Relaxed crystal structures

Ca4In2N (I41/amd), relaxed in r2SCAN+rVV10:
{"group": "I4_1/amd", "origin": 2, "cell": {"a": 4.881, "c": 28.844}, "sites": [["Ca", "8e", 0, 0.25, 0.1243], ["Ca", "8e", 0, 0.25, 0.7937], ["In", "8e", 0, 0.25, 0.2848], ["N", "4a", 0, 0.75, 0.125]]}

CaIn7N2 (P-3m1), relaxed in r2SCAN+rVV10:
{"group": "P-3m1", "cell": {"a": 3.386, "c": 21.47}, "sites": [["Ca", "1a", 0, 0, 0], ["N", "2d", "1/3", "2/3", 0.0705], ["In", "2d", "2/3", "1/3", 0.1214], ["In", "2d", "2/3", "1/3", 0.2538], ["In", "2d", "1/3", "2/3", 0.3721], ["In", "1b", 0, 0, 0.5]]}

Ca3In4N2 (I4/mmm), relaxed in r2SCAN+rVV10:
{"group": "I4/mmm", "cell": {"a": 3.586, "c": 29.305}, "sites": [["Ca", "2a", 0, 0, 0], ["In", "4e", 0, 0, 0.4232], ["In", "4e", 0, 0, 0.1357], ["N", "4e", 0, 0, 0.2065], ["Ca", "4e", 0, 0, 0.2875]]}

Ca3In4N3 (I4/mmm), relaxed in r2SCAN+rVV10:
{"group": "I4/mmm", "cell": {"a": 3.728, "c": 27.061}, "sites": [["Ca", "2a", 0, 0, 0], ["N", "2b", 0, 0, 0.5], ["In", "4e", 0, 0, 0.421], ["In", "4e", 0, 0, 0.1277], ["N", "4e", 0, 0, 0.204], ["Ca", "4e", 0, 0, 0.2899]]}

Ca4In5N4 (I4/mmm), relaxed in r2SCAN+rVV10:
{"group": "I4/mmm", "cell": {"a": 3.613, "c": 37.128}, "sites": [["In", "2a", 0, 0, 0], ["In", "4e", 0, 0, 0.4508], ["In", "4e", 0, 0, 0.2294], ["N", "4e", 0, 0, 0.3947], ["N", "4e", 0, 0, 0.1737], ["Ca", "4e", 0, 0, 0.1101], ["Ca", "4e", 0, 0, 0.331]]}

CaIn5N2 (P-3m1), relaxed in r2SCAN+rVV10:
{"group": "P-3m1", "cell": {"a": 3.409, "c": 31.722}, "sites": [["In", "2c", 0, 0, 0.0439], ["N", "2d", "1/3", "2/3", 0.0779], ["Ca", "2d", "2/3", "1/3", 0.1256], ["N", "2c", 0, 0, 0.1733], ["In", "2d", "1/3", "2/3", 0.2074], ["In", "2d", "1/3", "2/3", 0.2968], ["In", "2d", "2/3", "1/3", 0.3743], ["In", "2d", "1/3", "2/3", 0.4575]]}

Ca3In2N3 (I4/mmm), relaxed in r2SCAN+rVV10:
{"group": "I4/mmm", "cell": {"a": 3.557, "c": 22.049}, "sites": [["N", "2a", 0, 0, 0], ["Ca", "2b", 0, 0, 0.5], ["Ca", "4e", 0, 0, 0.1064], ["N", "4e", 0, 0, 0.3811], ["In", "4e", 0, 0, 0.2888]]}

CaIn5N2 (R-3m), relaxed in r2SCAN+rVV10:
{"group": "R-3m", "cell": {"a": 3.417, "c": 94.518}, "sites": [["In", "6c", 0, 0, 0.0147], ["N", "6c", 0, 0, 0.6928], ["Ca", "6c", 0, 0, 0.3754], ["N", "6c", 0, 0, 0.0581], ["In", "6c", 0, 0, 0.7362], ["In", "6c", 0, 0, 0.7662], ["In", "6c", 0, 0, 0.4584], ["In", "6c", 0, 0, 0.1529]]}

CaIn5N2 (P-3m1), relaxed in r2SCAN+rVV10:
{"group": "P-3m1", "cell": {"a": 3.419, "c": 30.99}, "sites": [["In", "2c", 0, 0, 0.045], ["N", "2d", "1/3", "2/3", 0.0796], ["Ca", "2d", "2/3", "1/3", 0.1284], ["N", "2c", 0, 0, 0.1771], ["In", "2d", "1/3", "2/3", 0.2123], ["In", "2d", "2/3", "1/3", 0.2926], ["In", "2c", 0, 0, 0.373], ["In", "2d", "1/3", "2/3", 0.4578]]}
